Relaxed structures from a DFT study of Cu(acac)2 adsorbed on Al-terminated θ-CuAl2(001) precovered with 5.5 CH3 per nm²

They can include metastable forms and reference structures, such as a clean host or a free molecule. Learned potentials proposed many of the starting structures, and made any amorphous part.

A slab (Al80C20Cu31H44O4), relaxed in rev-vdW-DF2 with the first 60 atoms held:
179
Lattice="13.5152 0 0 0 13.5152 0 0 0 25" pbc="T T F"
Al 2.275 0.068 6
Al 5.474 0.428 6
Al 13.447 2.275 6
Al 3.131 2.635 6
Al 7.681 2.771 6
Al 10.88 3.131 6
Al 5.338 4.978 6
Al 8.537 5.338 6
Al 13.087 5.474 6
Al 2.771 5.834 6
Al 10.744 7.681 6
Al 0.428 8.041 6
Al 4.978 8.177 6
Al 8.177 8.537 6
Al 2.635 10.384 6
Al 5.834 10.744 6
Al 10.384 10.88 6
Al 0.068 11.24 6
Al 8.041 13.087 6
Al 11.24 13.447 6
Cu 0 0 7.218
Cu 9.461 1.352 7.218
Cu 5.406 2.703 7.218
Cu 1.352 4.055 7.218
Cu 10.812 5.406 7.218
Cu 6.758 6.758 7.218
Cu 2.703 8.109 7.218
Cu 12.164 9.461 7.218
Cu 8.109 10.812 7.218
Cu 4.055 12.164 7.218
Al 3.987 0.924 8.435
Al 7.186 1.284 8.435
Al 11.736 1.419 8.435
Al 1.419 1.779 8.435
Al 9.393 3.627 8.435
Al 12.591 3.987 8.435
Al 3.627 4.122 8.435
Al 6.826 4.482 8.435
Al 1.284 6.33 8.435
Al 4.482 6.69 8.435
Al 9.033 6.826 8.435
Al 12.232 7.186 8.435
Al 6.69 9.033 8.435
Al 9.889 9.393 8.435
Al 0.924 9.529 8.435
Al 4.122 9.889 8.435
Al 12.096 11.736 8.435
Al 1.779 12.096 8.435
Al 6.33 12.232 8.435
Al 9.529 12.591 8.435
Cu 0 0 9.653
Cu 9.461 1.352 9.653
Cu 5.406 2.703 9.653
Cu 1.352 4.055 9.653
Cu 10.812 5.406 9.653
Cu 6.758 6.758 9.653
Cu 2.703 8.109 9.653
Cu 12.164 9.461 9.653
Cu 8.109 10.812 9.653
Cu 4.055 12.164 9.653
Al 4.999 8.201 10.743
Al 2.268 0.048 10.842
Al 5.497 0.42 10.841
Al 13.493 2.288 10.808
Al 3.136 2.634 10.81
Al 10.901 3.153 10.811
Al 0.409 8.036 10.804
Al 8.198 8.552 10.804
Al 2.542 10.396 10.826
Al 5.855 10.743 10.823
Al 7.969 13.11 10.759
Al 11.238 13.377 10.779
Al 7.699 2.808 10.862
Al 5.325 5.001 10.894
Al 8.542 5.333 10.883
Al 13.075 5.441 10.851
Al 2.806 5.811 10.891
Al 10.791 7.673 10.864
Al 10.379 10.793 10.919
Al 13.51 11.22 10.881
Cu 9.507 1.392 12.085
Cu 5.427 2.699 12.092
Cu 6.768 6.801 12.09
Cu 2.677 8.083 12.057
Cu 4.074 12.104 12.122
Cu 0.062 13.446 12.146
Cu 1.394 4.018 12.197
Cu 10.822 5.39 12.189
Cu 12.193 9.398 12.153
Cu 8.088 10.77 12.188
Al 3.848 0.883 12.945
Al 11.897 1.64 12.896
Al 1.008 6.424 12.936
Al 9.122 7.093 12.941
Al 4.285 9.722 12.912
Al 9.541 12.632 12.868
Al 7.237 1.246 13.073
Al 6.884 4.481 13.083
Al 4.555 6.887 13.19
Al 1.855 11.979 13.312
Al 0.927 9.24 13.449
Al 1.355 1.78 13.469
Al 9.971 3.427 13.507
Al 3.547 3.553 13.473
Al 12.747 4.281 13.522
Al 10.001 9.591 13.475
Al 12.502 11.434 13.511
Al 6.143 11.591 13.513
Al 11.931 7.282 13.582
Al 6.971 8.83 13.571
O 10.767 12.173 14.088
Cu 13.084 0.176 14.475
C 6.971 1.123 15.039
C 7.309 4.862 14.998
C 10.602 10.971 14.974
H 8.317 5.29 15.116
C 4.11 6.751 15.133
O 2.207 12.275 15.065
H 5.965 0.794 15.329
O 1.187 1.557 15.325
H 6.598 5.651 15.283
H 3.073 6.413 15.278
H 7.077 2.162 15.38
C 3.833 3.609 15.449
C 1.211 8.941 15.42
C 9.949 3.173 15.495
C 13.023 4.425 15.498
C 11.363 7.329 15.529
H 4.171 7.788 15.503
C 12.053 10.762 15.459
C 5.899 11.74 15.491
H 7.72 0.513 15.565
H 2.254 8.64 15.583
C 7.198 8.571 15.556
H 8.614 11.499 15.647
H 4.84 3.974 15.689
H 7.211 4.032 15.708
H 0.486 4.877 15.729
H 10.707 6.461 15.708
H 5.055 12.418 15.683
H 10.794 2.517 15.758
H 3.764 2.574 15.821
H 9.028 2.68 15.829
H 4.767 6.135 15.755
H 7.783 7.666 15.78
H 0.567 8.155 15.84
H 10.782 8.222 15.806
H 12.227 9.727 15.76
H 13.006 3.404 15.899
H 5.645 10.748 15.888
H 3.102 4.227 15.987
H 12.245 5.001 16.01
H 6.216 8.462 16.043
H 7.706 9.426 16.023
H 1.029 9.871 15.97
H 6.763 12.12 16.049
H 10.062 4.114 16.052
C 9.618 11.344 16.065
H 12.218 7.25 16.22
O 12.71 12.939 16.242
C 2.497 12.482 16.3
H 3.427 10.546 16.445
C 1.624 1.34 16.536
C 12.526 11.702 16.462
H 9.924 12.275 16.579
H 9.551 10.534 16.808
C 2.281 0.183 16.964
C 3.034 11.327 17.102
H 1.462 3.39 17.181
C 1.293 2.379 17.566
H 2.224 10.888 17.708
H 0.219 2.302 17.809
H 3.821 11.662 17.791
H 13.216 10.208 17.861
C 12.793 11.223 17.863
H 2.583 0.189 18.012
H 11.826 11.16 18.394
H 13.444 11.92 18.407
H 1.87 2.229 18.487

A slab (Al80C20Cu31H44O4), relaxed in rev-vdW-DF2 with the first 60 atoms held:
179
Lattice="13.5152 0 0 0 13.5152 0 0 0 25" pbc="T T F"
Al 2.275 0.068 6
Al 5.474 0.428 6
Al 13.447 2.275 6
Al 3.131 2.635 6
Al 7.681 2.771 6
Al 10.88 3.131 6
Al 5.338 4.978 6
Al 8.537 5.338 6
Al 13.087 5.474 6
Al 2.771 5.834 6
Al 10.744 7.681 6
Al 0.428 8.041 6
Al 4.978 8.177 6
Al 8.177 8.537 6
Al 2.635 10.384 6
Al 5.834 10.744 6
Al 10.384 10.88 6
Al 0.068 11.24 6
Al 8.041 13.087 6
Al 11.24 13.447 6
Cu 0 0 7.218
Cu 9.461 1.352 7.218
Cu 5.406 2.703 7.218
Cu 1.352 4.055 7.218
Cu 10.812 5.406 7.218
Cu 6.758 6.758 7.218
Cu 2.703 8.109 7.218
Cu 12.164 9.461 7.218
Cu 8.109 10.812 7.218
Cu 4.055 12.164 7.218
Al 3.987 0.924 8.435
Al 7.186 1.284 8.435
Al 11.736 1.419 8.435
Al 1.419 1.779 8.435
Al 9.393 3.627 8.435
Al 12.591 3.987 8.435
Al 3.627 4.122 8.435
Al 6.826 4.482 8.435
Al 1.284 6.33 8.435
Al 4.482 6.69 8.435
Al 9.033 6.826 8.435
Al 12.232 7.186 8.435
Al 6.69 9.033 8.435
Al 9.889 9.393 8.435
Al 0.924 9.529 8.435
Al 4.122 9.889 8.435
Al 12.096 11.736 8.435
Al 1.779 12.096 8.435
Al 6.33 12.232 8.435
Al 9.529 12.591 8.435
Cu 0 0 9.653
Cu 9.461 1.352 9.653
Cu 5.406 2.703 9.653
Cu 1.352 4.055 9.653
Cu 10.812 5.406 9.653
Cu 6.758 6.758 9.653
Cu 2.703 8.109 9.653
Cu 12.164 9.461 9.653
Cu 8.109 10.812 9.653
Cu 4.055 12.164 9.653
Al 11.218 13.355 10.749
Al 5.487 0.421 10.85
Al 13.479 2.263 10.795
Al 3.15 2.602 10.775
Al 7.689 2.801 10.844
Al 10.879 3.153 10.804
Al 8.524 5.331 10.847
Al 13.136 5.557 10.815
Al 10.756 7.694 10.825
Al 4.989 8.187 10.756
Al 8.168 8.565 10.816
Al 2.542 10.393 10.829
Al 5.842 10.734 10.805
Al 7.955 13.117 10.768
Al 2.265 0.036 10.851
Al 5.316 4.999 10.897
Al 2.826 5.818 10.884
Al 0.446 8.083 10.931
Al 10.377 10.799 10.912
Al 13.511 11.217 10.901
Cu 9.474 1.414 12.086
Cu 5.441 2.699 12.093
Cu 1.453 4.008 12.11
Cu 6.735 6.804 12.107
Cu 2.715 8.078 12.086
Cu 4.048 12.128 12.119
Cu 0.049 13.465 12.131
Cu 10.812 5.422 12.159
Cu 12.188 9.411 12.17
Cu 8.072 10.79 12.174
Al 11.778 1.45 12.93
Al 12.663 3.926 12.926
Al 9.052 7.081 12.926
Al 4.307 9.777 12.905
Al 9.523 12.644 12.854
Al 3.855 0.918 12.96
Al 6.93 4.476 13.048
Al 7.224 1.289 13.113
Al 1.241 6.325 13.071
Al 1.358 1.824 13.353
Al 3.576 3.614 13.423
Al 4.604 7.06 13.35
Al 1.031 9.453 13.366
Al 9.949 9.617 13.448
Al 1.879 12.145 13.392
Al 10.032 3.443 13.548
Al 12.446 11.461 13.512
Al 6.149 11.715 13.457
Al 11.648 7.375 13.558
Al 6.933 8.909 13.558
O 10.708 12.184 14.111
Cu 13.159 0.103 14.478
C 7.336 4.736 14.985
C 0.877 5.866 14.988
C 10.542 10.961 14.973
C 7.306 1.106 15.096
H 13.408 5.393 15.136
O 2.191 12.583 15.149
O 0.95 1.743 15.171
H 1.634 5.097 15.197
H 8.279 5.275 15.159
H 6.526 5.399 15.32
C 4.307 6.965 15.329
H 7.768 0.171 15.438
H 7.964 1.923 15.424
C 3.884 3.678 15.402
C 1.311 9.242 15.35
C 11.996 10.732 15.439
C 5.779 11.886 15.418
C 10.259 3.264 15.541
C 7.29 8.645 15.527
H 2.305 8.815 15.548
H 6.33 1.222 15.589
H 4.965 3.744 15.588
H 7.32 3.834 15.608
H 3.261 6.725 15.56
C 11.504 7.187 15.56
H 5.161 12.779 15.595
H 0.982 6.676 15.718
H 4.512 7.977 15.714
H 12.156 9.688 15.722
H 5.189 11.003 15.704
H 8.55 11.439 15.681
H 10.392 2.196 15.783
H 3.546 2.714 15.815
H 11.188 3.784 15.828
H 11.212 6.149 15.788
H 7.119 7.59 15.789
H 0.556 8.607 15.833
H 8.323 8.888 15.818
H 1.26 10.235 15.815
H 4.948 6.266 15.88
H 10.697 7.839 15.93
H 3.394 4.484 15.962
H 12.415 7.411 16.129
H 6.616 9.261 16.143
C 9.567 11.315 16.079
H 6.651 11.937 16.082
H 9.445 3.661 16.16
O 12.716 12.88 16.246
C 1.336 1.672 16.423
C 2.389 12.885 16.386
C 12.486 11.649 16.456
H 9.861 12.253 16.586
H 3.239 10.932 16.724
H 1.085 3.76 16.837
H 9.53 10.506 16.826
C 2.046 0.605 16.967
C 0.849 2.787 17.292
C 2.965 11.827 17.29
H 13.263 2.724 17.354
H 13.324 10.209 17.809
C 12.737 11.14 17.849
H 3.853 12.212 17.813
H 2.279 0.693 18.03
H 2.227 11.548 18.059
H 1.266 2.739 18.304
H 11.772 10.882 18.317
H 13.249 11.892 18.462

A slab (Al80C20Cu31H44O4), relaxed in rev-vdW-DF2 with the first 60 atoms held:
179
Lattice="13.5152 0 0 0 13.5152 0 0 0 25" pbc="T T F"
Al 2.275 0.068 6
Al 5.474 0.428 6
Al 13.447 2.275 6
Al 3.131 2.635 6
Al 7.681 2.771 6
Al 10.88 3.131 6
Al 5.338 4.978 6
Al 8.537 5.338 6
Al 13.087 5.474 6
Al 2.771 5.834 6
Al 10.744 7.681 6
Al 0.428 8.041 6
Al 4.978 8.177 6
Al 8.177 8.537 6
Al 2.635 10.384 6
Al 5.834 10.744 6
Al 10.384 10.88 6
Al 0.068 11.24 6
Al 8.041 13.087 6
Al 11.24 13.447 6
Cu 0 0 7.218
Cu 9.461 1.352 7.218
Cu 5.406 2.703 7.218
Cu 1.352 4.055 7.218
Cu 10.812 5.406 7.218
Cu 6.758 6.758 7.218
Cu 2.703 8.109 7.218
Cu 12.164 9.461 7.218
Cu 8.109 10.812 7.218
Cu 4.055 12.164 7.218
Al 3.987 0.924 8.435
Al 7.186 1.284 8.435
Al 11.736 1.419 8.435
Al 1.419 1.779 8.435
Al 9.393 3.627 8.435
Al 12.591 3.987 8.435
Al 3.627 4.122 8.435
Al 6.826 4.482 8.435
Al 1.284 6.33 8.435
Al 4.482 6.69 8.435
Al 9.033 6.826 8.435
Al 12.232 7.186 8.435
Al 6.69 9.033 8.435
Al 9.889 9.393 8.435
Al 0.924 9.529 8.435
Al 4.122 9.889 8.435
Al 12.096 11.736 8.435
Al 1.779 12.096 8.435
Al 6.33 12.232 8.435
Al 9.529 12.591 8.435
Cu 0 0 9.653
Cu 9.461 1.352 9.653
Cu 5.406 2.703 9.653
Cu 1.352 4.055 9.653
Cu 10.812 5.406 9.653
Cu 6.758 6.758 9.653
Cu 2.703 8.109 9.653
Cu 12.164 9.461 9.653
Cu 8.109 10.812 9.653
Cu 4.055 12.164 9.653
Al 7.939 13.139 10.739
Al 2.284 0.096 10.784
Al 5.466 0.432 10.847
Al 13.473 2.284 10.819
Al 3.138 2.681 10.817
Al 10.867 3.172 10.81
Al 5.315 4.995 10.815
Al 13.109 5.525 10.838
Al 2.785 5.816 10.803
Al 4.992 8.126 10.821
Al 8.265 8.502 10.781
Al 2.561 10.395 10.802
Al 5.83 10.734 10.809
Al 11.212 13.358 10.754
Al 7.684 2.874 10.867
Al 10.787 7.665 10.851
Al 0.435 7.997 10.883
Al 10.378 10.794 10.906
Al 0.026 11.212 10.896
Al 8.552 5.391 10.992
Cu 9.447 1.444 12.077
Cu 5.399 2.735 12.078
Cu 6.766 6.734 12.125
Cu 2.744 8.011 12.091
Cu 12.204 9.424 12.122
Cu 8.078 10.841 12.115
Cu 1.419 4.064 12.157
Cu 10.778 5.455 12.188
Cu 4.036 12.159 12.16
Cu 0.052 13.445 12.167
Al 9.473 12.676 12.848
Al 3.828 1.067 12.93
Al 11.753 1.488 12.918
Al 4.21 9.779 12.896
Al 7.154 1.242 13.028
Al 12.642 3.98 12.993
Al 6.763 8.973 13.034
Al 1.033 9.507 13.071
Al 6.555 4.556 13.254
Al 1.298 1.923 13.421
Al 1.862 6.145 13.41
Al 9.901 9.535 13.366
Al 9.975 3.479 13.528
Al 3.667 3.951 13.473
Al 4.619 6.861 13.492
Al 8.912 6.905 13.509
Al 11.684 7.393 13.451
Al 12.273 11.504 13.46
Al 6.117 11.596 13.535
Al 2.056 12.702 13.567
O 10.569 12.183 14.162
Cu 13.082 0.098 14.479
C 10.459 10.88 14.914
C 7.302 0.901 14.987
C 1.441 9.804 15.01
O 0.781 1.81 15.212
C 6.771 4.3 15.212
H 2.523 9.74 15.206
H 7.853 13.501 15.244
H 7.911 1.746 15.345
C 3.656 3.451 15.435
C 1.55 6.121 15.38
C 11.987 7.163 15.415
H 1.067 10.738 15.439
C 11.925 10.701 15.362
O 2.263 12.776 15.368
H 6.349 0.903 15.535
H 6.373 3.325 15.51
C 10.149 3.286 15.524
C 8.662 6.826 15.507
C 4.721 7.366 15.451
H 0.952 8.972 15.541
C 5.755 11.723 15.502
H 4.165 2.494 15.631
H 7.801 4.392 15.56
H 0.615 5.601 15.627
H 12.133 9.655 15.607
H 8.431 11.134 15.636
H 5.042 12.548 15.646
H 10.648 2.321 15.715
H 6.188 5.082 15.719
H 11.942 6.098 15.689
H 5.688 7.815 15.725
H 3.931 8.092 15.701
H 2.637 3.377 15.83
H 2.381 5.57 15.839
H 7.606 6.728 15.788
H 1.53 7.119 15.835
H 12.939 7.567 15.777
H 5.263 10.786 15.81
H 10.802 4.089 15.905
H 9.024 7.786 15.91
H 4.175 4.227 16.017
H 9.227 6.025 16.008
H 11.171 7.671 15.951
C 9.453 11.051 16.034
H 9.221 3.301 16.109
H 4.564 6.486 16.095
H 6.614 11.896 16.161
O 12.612 12.837 16.228
C 12.394 11.6 16.407
C 1.02 1.782 16.502
H 9.664 11.95 16.645
C 2.252 13.092 16.624
H 9.478 10.166 16.69
H 0.592 3.85 16.871
C 1.729 0.769 17.148
H 12.772 2.735 17.195
C 0.349 2.862 17.289
H 2.376 11.086 17.357
H 3.904 11.964 17.391
C 2.822 12.071 17.564
H 13.23 10.122 17.72
C 12.653 11.057 17.786
H 1.807 0.876 18.229
H 0.624 2.836 18.35
H 11.691 10.795 18.258
H 13.178 11.788 18.412
H 2.652 12.34 18.613

A slab (Al80C20Cu31H44O4), relaxed in rev-vdW-DF2 with the first 60 atoms held:
179
Lattice="13.5152 0 0 0 13.5152 0 0 0 25" pbc="T T F"
Al 2.275 0.068 6
Al 5.474 0.428 6
Al 13.447 2.275 6
Al 3.131 2.635 6
Al 7.681 2.771 6
Al 10.88 3.131 6
Al 5.338 4.978 6
Al 8.537 5.338 6
Al 13.087 5.474 6
Al 2.771 5.834 6
Al 10.744 7.681 6
Al 0.428 8.041 6
Al 4.978 8.177 6
Al 8.177 8.537 6
Al 2.635 10.384 6
Al 5.834 10.744 6
Al 10.384 10.88 6
Al 0.068 11.24 6
Al 8.041 13.087 6
Al 11.24 13.447 6
Cu 0 0 7.218
Cu 9.461 1.352 7.218
Cu 5.406 2.703 7.218
Cu 1.352 4.055 7.218
Cu 10.812 5.406 7.218
Cu 6.758 6.758 7.218
Cu 2.703 8.109 7.218
Cu 12.164 9.461 7.218
Cu 8.109 10.812 7.218
Cu 4.055 12.164 7.218
Al 3.987 0.924 8.435
Al 7.186 1.284 8.435
Al 11.736 1.419 8.435
Al 1.419 1.779 8.435
Al 9.393 3.627 8.435
Al 12.591 3.987 8.435
Al 3.627 4.122 8.435
Al 6.826 4.482 8.435
Al 1.284 6.33 8.435
Al 4.482 6.69 8.435
Al 9.033 6.826 8.435
Al 12.232 7.186 8.435
Al 6.69 9.033 8.435
Al 9.889 9.393 8.435
Al 0.924 9.529 8.435
Al 4.122 9.889 8.435
Al 12.096 11.736 8.435
Al 1.779 12.096 8.435
Al 6.33 12.232 8.435
Al 9.529 12.591 8.435
Cu 0 0 9.653
Cu 9.461 1.352 9.653
Cu 5.406 2.703 9.653
Cu 1.352 4.055 9.653
Cu 10.812 5.406 9.653
Cu 6.758 6.758 9.653
Cu 2.703 8.109 9.653
Cu 12.164 9.461 9.653
Cu 8.109 10.812 9.653
Cu 4.055 12.164 9.653
Al 2.256 0.071 10.825
Al 5.491 0.423 10.841
Al 13.435 2.287 10.793
Al 3.152 2.631 10.772
Al 7.697 2.823 10.775
Al 13.13 5.561 10.843
Al 4.991 8.161 10.794
Al 2.546 10.394 10.838
Al 5.841 10.698 10.763
Al 7.949 13.107 10.761
Al 11.212 13.377 10.773
Al 10.814 3.185 10.879
Al 5.331 4.998 10.897
Al 8.581 5.441 10.865
Al 2.824 5.821 10.878
Al 10.759 7.688 10.872
Al 0.453 8.082 10.941
Al 8.2 8.537 10.894
Al 10.38 10.792 10.907
Al 13.509 11.225 10.903
Cu 9.396 1.416 12.121
Cu 5.487 2.695 12.105
Cu 1.42 4.033 12.111
Cu 2.753 8.102 12.094
Cu 8.113 10.789 12.126
Cu 4.026 12.169 12.078
Cu 0.025 13.499 12.13
Cu 10.794 5.47 12.188
Cu 6.772 6.83 12.167
Cu 12.179 9.421 12.166
Al 3.838 0.966 12.922
Al 7.132 4.499 12.939
Al 4.345 9.888 12.923
Al 9.492 12.664 12.87
Al 11.717 1.511 12.955
Al 12.608 3.953 12.966
Al 1.323 6.341 13.103
Al 6.287 12.11 13.129
Al 1.027 9.474 13.332
Al 1.868 12.174 13.319
Al 1.327 1.865 13.362
Al 3.576 3.661 13.37
Al 4.667 7.228 13.439
Al 7.402 1.916 13.549
Al 6.948 9.048 13.53
Al 9.917 9.581 13.487
Al 12.433 11.496 13.489
Al 9.735 3.588 13.575
Al 8.909 6.769 13.559
Al 11.599 7.408 13.552
O 10.711 12.199 14.09
Cu 13.126 0.173 14.472
C 1.003 5.895 15.022
C 10.556 10.99 14.975
C 6.063 12.524 15.064
O 2.14 12.669 15.055
O 0.991 1.818 15.194
H 1.737 5.1 15.215
H 0.008 5.458 15.193
H 5.298 13.302 15.216
C 4.03 3.751 15.319
C 1.401 9.326 15.307
H 5.068 4.098 15.435
C 4.443 6.97 15.403
C 12.018 10.766 15.426
C 7.246 1.895 15.546
C 10.324 3.213 15.479
C 8.583 6.204 15.471
H 2.409 8.913 15.463
C 7.166 9.074 15.533
H 5.67 11.591 15.494
H 10.625 2.156 15.585
H 7.54 5.886 15.633
C 11.691 7.255 15.559
H 6.961 12.809 15.623
H 3.994 2.712 15.685
H 3.479 6.521 15.666
H 1.16 6.706 15.743
H 12.192 9.722 15.697
H 8.59 11.531 15.73
H 11.194 3.83 15.76
H 9.24 5.387 15.789
H 5.245 6.363 15.846
H 0.681 8.685 15.833
H 1.358 10.323 15.762
H 6.249 1.58 15.878
H 7.404 2.925 15.902
H 11.479 6.218 15.863
H 4.485 7.972 15.859
H 8.205 9.143 15.88
H 6.621 9.937 15.944
H 8 1.253 16.027
H 3.396 4.365 15.969
H 12.657 7.541 15.991
H 10.911 7.889 16.007
H 6.736 8.164 15.969
H 8.779 7.054 16.141
C 9.616 11.388 16.098
H 9.522 3.4 16.207
O 12.735 12.919 16.231
C 2.515 12.948 16.256
C 1.44 1.711 16.418
H 3.678 11.143 16.352
C 12.541 11.678 16.429
H 9.949 12.329 16.574
C 2.213 0.649 16.892
H 1.171 3.781 16.905
H 9.582 10.598 16.864
C 3.235 11.88 17.031
C 0.983 2.791 17.346
H 13.403 2.703 17.464
H 13.386 10.184 17.729
H 2.52 11.348 17.682
H 4.014 12.313 17.672
C 12.877 11.156 17.799
H 2.544 0.731 17.928
H 1.455 2.724 18.332
H 11.936 10.98 18.349
H 13.488 11.875 18.36

A slab (Al80C20Cu31H44O4), relaxed in rev-vdW-DF2 with the first 60 atoms held:
179
Lattice="13.5152 0 0 0 13.5152 0 0 0 25" pbc="T T F"
Al 2.275 0.068 6
Al 5.474 0.428 6
Al 13.447 2.275 6
Al 3.131 2.635 6
Al 7.681 2.771 6
Al 10.88 3.131 6
Al 5.338 4.978 6
Al 8.537 5.338 6
Al 13.087 5.474 6
Al 2.771 5.834 6
Al 10.744 7.681 6
Al 0.428 8.041 6
Al 4.978 8.177 6
Al 8.177 8.537 6
Al 2.635 10.384 6
Al 5.834 10.744 6
Al 10.384 10.88 6
Al 0.068 11.24 6
Al 8.041 13.087 6
Al 11.24 13.447 6
Cu 0 0 7.218
Cu 9.461 1.352 7.218
Cu 5.406 2.703 7.218
Cu 1.352 4.055 7.218
Cu 10.812 5.406 7.218
Cu 6.758 6.758 7.218
Cu 2.703 8.109 7.218
Cu 12.164 9.461 7.218
Cu 8.109 10.812 7.218
Cu 4.055 12.164 7.218
Al 3.987 0.924 8.435
Al 7.186 1.284 8.435
Al 11.736 1.419 8.435
Al 1.419 1.779 8.435
Al 9.393 3.627 8.435
Al 12.591 3.987 8.435
Al 3.627 4.122 8.435
Al 6.826 4.482 8.435
Al 1.284 6.33 8.435
Al 4.482 6.69 8.435
Al 9.033 6.826 8.435
Al 12.232 7.186 8.435
Al 6.69 9.033 8.435
Al 9.889 9.393 8.435
Al 0.924 9.529 8.435
Al 4.122 9.889 8.435
Al 12.096 11.736 8.435
Al 1.779 12.096 8.435
Al 6.33 12.232 8.435
Al 9.529 12.591 8.435
Cu 0 0 9.653
Cu 9.461 1.352 9.653
Cu 5.406 2.703 9.653
Cu 1.352 4.055 9.653
Cu 10.812 5.406 9.653
Cu 6.758 6.758 9.653
Cu 2.703 8.109 9.653
Cu 12.164 9.461 9.653
Cu 8.109 10.812 9.653
Cu 4.055 12.164 9.653
Al 4.999 8.2 10.743
Al 2.268 0.048 10.843
Al 5.497 0.421 10.841
Al 13.492 2.288 10.808
Al 3.135 2.634 10.809
Al 10.9 3.153 10.812
Al 0.409 8.037 10.805
Al 8.198 8.553 10.804
Al 2.541 10.396 10.825
Al 5.855 10.742 10.822
Al 7.969 13.11 10.759
Al 11.238 13.377 10.779
Al 7.699 2.809 10.861
Al 5.325 5.002 10.896
Al 8.542 5.334 10.882
Al 13.076 5.442 10.851
Al 2.807 5.81 10.892
Al 10.791 7.674 10.864
Al 10.379 10.793 10.919
Al 13.51 11.22 10.88
Cu 9.507 1.392 12.085
Cu 5.427 2.7 12.092
Cu 6.768 6.801 12.09
Cu 2.678 8.082 12.059
Cu 4.074 12.105 12.121
Cu 0.062 13.446 12.147
Cu 1.393 4.017 12.197
Cu 10.822 5.391 12.189
Cu 12.193 9.399 12.153
Cu 8.088 10.772 12.188
Al 3.848 0.885 12.946
Al 11.896 1.64 12.896
Al 1.008 6.424 12.937
Al 9.122 7.094 12.941
Al 4.286 9.725 12.911
Al 9.542 12.633 12.868
Al 7.237 1.248 13.073
Al 6.886 4.481 13.081
Al 4.561 6.899 13.198
Al 1.854 11.975 13.311
Al 0.927 9.241 13.45
Al 1.355 1.779 13.47
Al 9.97 3.429 13.507
Al 3.546 3.555 13.47
Al 12.747 4.281 13.522
Al 10.002 9.592 13.473
Al 12.502 11.435 13.511
Al 6.144 11.596 13.512
Al 11.932 7.283 13.583
Al 6.972 8.833 13.569
O 10.766 12.171 14.089
Cu 13.08 0.178 14.476
C 6.97 1.124 15.039
C 7.312 4.862 14.996
C 10.603 10.968 14.975
H 8.316 5.297 15.113
C 4.114 6.761 15.142
O 2.205 12.277 15.062
H 5.963 0.798 15.328
O 1.187 1.555 15.326
H 6.596 5.645 15.282
H 3.08 6.416 15.286
H 7.08 2.163 15.381
C 3.83 3.617 15.446
C 1.21 8.939 15.42
C 9.95 3.173 15.495
C 13.022 4.423 15.497
C 11.366 7.328 15.529
H 4.17 7.798 15.511
C 12.053 10.759 15.46
C 5.901 11.742 15.49
H 7.717 0.511 15.565
H 2.253 8.638 15.584
C 7.197 8.575 15.554
H 8.614 11.494 15.648
H 4.835 3.987 15.687
H 7.221 4.031 15.707
H 0.483 4.877 15.73
H 10.707 6.462 15.707
H 5.057 12.42 15.685
H 10.803 2.528 15.758
H 3.764 2.583 15.82
H 9.034 2.67 15.827
H 4.776 6.149 15.763
H 7.776 7.667 15.781
H 0.565 8.153 15.84
H 10.787 8.222 15.808
H 12.23 9.723 15.759
H 13.008 3.401 15.896
H 5.648 10.75 15.886
H 3.096 4.234 15.981
H 12.242 4.996 16.01
H 6.215 8.475 16.043
H 7.711 9.427 16.02
H 1.028 9.87 15.97
H 6.765 12.121 16.048
H 10.051 4.116 16.053
C 9.618 11.337 16.066
H 12.22 7.246 16.22
O 12.714 12.935 16.241
C 2.499 12.481 16.297
H 3.433 10.547 16.436
C 1.625 1.338 16.537
C 12.529 11.699 16.462
H 9.923 12.264 16.586
H 9.549 10.522 16.805
C 2.286 0.182 16.963
C 3.035 11.324 17.096
H 1.461 3.385 17.186
C 1.291 2.374 17.569
H 2.222 10.879 17.693
H 0.216 2.296 17.808
H 3.816 11.656 17.792
H 13.225 10.208 17.862
C 12.797 11.221 17.864
H 2.588 0.187 18.011
H 11.83 11.152 18.393
H 13.444 11.922 18.407
H 1.864 2.221 18.491
